Relaxed structures: Pm-3n W(111) on P63/mmc SrIn2P2(0001)

1 cell of W(111) on 3 of SrIn2P2(0001), with [1-10] along [1-100]; the film is strained by −0.1% and −0.1% in the plane and +0.2% along its normal. The learned potential PET-MAD placed the film on the substrate, for up to three pairs of terminations. DFT then relaxed up to 6 Å on each side of the interface, with the rest of the substrate held and the rest of the film rigid, and the same atoms of each slab alone.

The interface (In18P18Sr9W32), relaxed in r2SCAN+rVV10:
77
Lattice="0 7.1145 0 -6.1614 -3.5573 0 0 0 50.4" pbc="T T F"
In -4.108 -2.37 7.1
In -2.054 1.188 7.1
In 0 4.745 7.1
P -2.054 -1.183 8.312
P -4.108 2.374 8.312
P 0 2.374 8.312
Sr -4.107 0.002 10.239
Sr 0 0.002 10.239
Sr -2.054 3.559 10.239
P -4.108 -2.372 12.223
P -2.054 1.186 12.223
P 0 4.743 12.223
In -2.054 -1.186 13.357
In -4.108 2.371 13.357
In 0 2.372 13.357
In -2.054 -1.186 16.136
In -4.108 2.371 16.136
In 0 2.372 16.136
P -4.108 -2.372 17.27
P -2.054 1.186 17.27
P 0 4.743 17.27
Sr -4.108 0 19.216
Sr 0 0 19.216
Sr -2.054 3.557 19.216
P -2.054 -1.186 21.163
P -4.108 2.371 21.163
P 0 2.372 21.163
In -4.108 -2.372 22.297
In -2.054 1.186 22.297
In 0 4.743 22.297
In -4.108 -2.372 25.076
In -2.054 1.186 25.076
In 0 4.743 25.076
P -2.054 -1.186 26.21
P -4.108 2.371 26.21
P 0 2.372 26.21
Sr -4.107 -0.001 28.016
Sr -2.054 3.556 28.2
Sr 0 7.112 28.189
P -4.105 -2.165 30.1
P -5.984 1.071 30.105
P -2.238 1.084 30.111
In -0.275 2.089 31.269
In -4.214 2.759 31.276
In -1.674 5.824 31.268
W -3.945 -1.776 32.761
W -5.734 0.751 32.754
W -2.646 1.035 32.753
W -2.055 3.561 33.417
W -6.098 -1.809 34.138
W -1.543 -0.817 34.135
W -4.685 2.631 34.138
W -4.107 0.002 34.861
W -2.045 1.797 35.59
W -3.585 4.429 35.592
W -0.532 4.451 35.594
W -0.002 0.001 36.285
W -5.649 -0.896 37.027
W -2.562 -0.885 37.031
W -4.111 1.783 37.031
W -2.054 3.557 37.769
W -4.623 -2.67 38.506
W -1.538 0.89 38.505
W 0 5.338 38.504
W -4.107 0.001 39.215
W -3.567 2.66 39.943
W -0.522 2.695 39.942
W -2.073 5.318 39.941
W -6.158 -3.556 40.62
W -4.15 -1.752 41.446
W -2.57 0.836 41.447
W -5.599 0.913 41.441
W -2.055 3.561 42.148
W -0.178 1.691 42.729
W -4.618 2.86 42.736
W -1.363 6.124 42.735
W -4.106 0.006 43.31

The strained slab of Pm-3n W(111) alone (W32), relaxed in r2SCAN+rVV10:
32
Lattice="0 7.1145 0 -6.1614 -3.5573 0 0 0 24" pbc="T T F"
W -3.814 -1.646 6.777
W -5.699 0.566 6.784
W -2.822 1.086 6.784
W -2.064 3.558 7.308
W -6.106 -1.822 7.997
W -1.533 -0.819 8.001
W -4.695 2.643 7.995
W -4.112 0 8.83
W -2.021 1.799 9.496
W -3.599 4.402 9.5
W -0.554 4.469 9.5
W -0.004 -0.002 10.204
W -5.658 -0.895 10.941
W -2.566 -0.894 10.944
W -4.11 1.784 10.945
W -2.058 3.555 11.684
W -4.628 -2.672 12.414
W -1.542 0.887 12.413
W -0.005 5.335 12.412
W -4.112 -0.002 13.123
W -2.078 5.315 13.849
W -3.571 2.657 13.851
W -0.526 2.692 13.85
W -0.001 -0.001 14.528
W -5.603 0.91 15.35
W -4.155 -1.754 15.354
W -2.574 0.833 15.355
W -2.06 3.558 16.056
W -0.182 1.688 16.637
W -4.622 2.858 16.644
W -1.367 6.122 16.643
W -4.11 0.003 17.219

The interface (In18P18Sr9W32), relaxed in r2SCAN+rVV10:
77
Lattice="0 7.1145 0 -6.1614 -3.5573 0 0 0 50.4" pbc="T T F"
In -4.108 -2.37 7.253
In -2.054 1.188 7.253
In 0 4.745 7.253
P -2.054 -1.183 8.465
P -4.108 2.374 8.465
P 0 2.374 8.465
Sr -4.107 0.002 10.392
Sr 0 0.002 10.392
Sr -2.054 3.559 10.392
P -4.108 -2.372 12.375
P -2.054 1.186 12.375
P 0 4.743 12.375
In -2.054 -1.186 13.51
In -4.108 2.371 13.51
In 0 2.372 13.51
In -2.054 -1.186 16.289
In -4.108 2.371 16.289
In 0 2.372 16.289
P -4.108 -2.372 17.423
P -2.054 1.186 17.423
P 0 4.743 17.423
Sr -4.108 0 19.369
Sr 0 0 19.369
Sr -2.054 3.557 19.369
P -2.054 -1.186 21.315
P -4.108 2.371 21.315
P 0 2.372 21.315
In -4.108 -2.372 22.45
In -2.054 1.186 22.45
In 0 4.743 22.45
In -4.108 -2.372 25.229
In -2.054 1.186 25.229
In 0 4.743 25.229
P -2.054 -1.186 26.363
P -4.108 2.371 26.363
P 0 2.372 26.363
Sr -4.114 0.104 28.292
Sr -1.987 3.508 28.272
Sr -0.133 -0.063 28.353
P -4.097 4.732 29.677
P -2.09 0.903 30.612
P -0.12 4.967 30.654
In -6.087 -1.308 31.002
In -4.151 2.69 31.488
In -2.593 5.181 31.665
W -0.648 -0.198 32.44
W -0.187 4.084 33.135
W -3.118 0.705 33.202
W -4.778 -2.088 33.348
W -2.664 3.298 33.912
W -2.176 -1.128 34.624
W -5.316 2.337 34.567
W -0.69 1.472 34.651
W -4.767 -0.285 35.338
W -2.736 1.501 36.104
W -4.243 4.126 36.078
W -1.178 4.164 36.085
W -0.664 -0.288 36.798
W -3.241 -1.178 37.529
W -4.801 1.469 37.529
W -0.145 2.37 37.534
W -2.727 3.26 38.261
W -5.297 -2.962 39.01
W -2.216 0.589 39.008
W -0.669 5.038 39.007
W -4.781 -0.298 39.728
W -4.22 2.352 40.431
W -1.198 2.418 40.432
W -2.764 5.005 40.43
W -0.673 -0.297 41.096
W -4.844 -2.034 41.925
W -3.246 0.51 41.927
W -0.084 4.181 41.922
W -2.727 3.259 42.655
W -0.949 1.36 43.155
W -5.261 2.665 43.153
W -1.966 5.746 43.155

The strained slab of Pm-3n W(111) alone (W32), relaxed in r2SCAN+rVV10:
32
Lattice="0 7.1145 0 -6.1614 -3.5573 0 0 0 24" pbc="T T F"
W -0.693 -0.301 6.755
W -4.616 -2.019 7.382
W -3.421 0.702 7.385
W -0.214 3.939 7.381
W -2.747 3.249 7.942
W -2.235 -1.147 8.641
W -0.654 1.445 8.64
W -5.361 2.334 8.64
W -4.804 -0.309 9.48
W -4.286 4.112 10.149
W -2.726 1.488 10.154
W -1.236 4.153 10.152
W -0.696 -0.309 10.874
W -3.258 -1.184 11.598
W -4.818 1.469 11.595
W -0.174 2.35 11.594
W -2.749 3.25 12.324
W -5.319 -2.972 13.073
W -2.239 0.579 13.071
W -0.692 5.028 13.07
W -4.804 -0.307 13.791
W -4.242 2.342 14.494
W -1.221 2.409 14.495
W -2.787 4.995 14.493
W -0.695 -0.307 15.159
W -4.867 -2.044 15.988
W -3.269 0.5 15.99
W -0.106 4.171 15.985
W -2.75 3.25 16.718
W -0.972 1.35 17.218
W -5.284 2.655 17.216
W -1.988 5.736 17.218
